Relaxed structures: Sr3GeS

Biaxial strain was applied to Sr3GeS in the (0001) plane. Positive strain is tensile. Indices refer to the conventional cell of the ordered crystal (P3m1). The atoms and the rest of the lattice relaxed, so that the only stress is the imposed one.

Sr3GeS (P3m1), +1% biaxial strain in the (0001) plane, relaxed in PBEsol (GPAW):
{"group": "P3m1", "cell": {"a": 4.899, "c": 8.33}, "sites": [["Ge", "1a", 0, 0, 0.4009], ["S", "1b", "1/3", "2/3", 0.8762], ["Sr", "1b", "1/3", "2/3", 0.5101], ["Sr", "1c", "2/3", "1/3", 0.2059], ["Sr", "1c", "2/3", "1/3", 0.7592]]}

Sr3GeS (P3m1), +2% biaxial strain in the (0001) plane, relaxed in PBEsol (GPAW):
{"group": "P3m1", "cell": {"a": 4.947, "c": 8.361}, "sites": [["Ge", "1a", 0, 0, 0.402], ["S", "1b", "1/3", "2/3", 0.8706], ["Sr", "1b", "1/3", "2/3", 0.5092], ["Sr", "1c", "2/3", "1/3", 0.2105], ["Sr", "1c", "2/3", "1/3", 0.7599]]}

Sr3GeS (P3m1), +3% biaxial strain in the (0001) plane, relaxed in PBEsol (GPAW):
{"group": "P3m1", "cell": {"a": 4.996, "c": 8.468}, "sites": [["Ge", "1a", 0, 0, 0.4018], ["S", "1b", "1/3", "2/3", 0.862], ["Sr", "1b", "1/3", "2/3", 0.5087], ["Sr", "1c", "2/3", "1/3", 0.2177], ["Sr", "1c", "2/3", "1/3", 0.7621]]}

Sr3GeS (P3m1), +3% biaxial strain in the (0001) plane, other dimensions held, relaxed in PBEsol (GPAW):
{"group": "P3m1", "cell": {"a": 4.996, "c": 8.334}, "sites": [["Ge", "1a", 0, 0, 0.404], ["S", "1b", "1/3", "2/3", 0.8675], ["Sr", "1b", "1/3", "2/3", 0.5082], ["Sr", "1c", "2/3", "1/3", 0.2135], ["Sr", "1c", "2/3", "1/3", 0.7592]]}
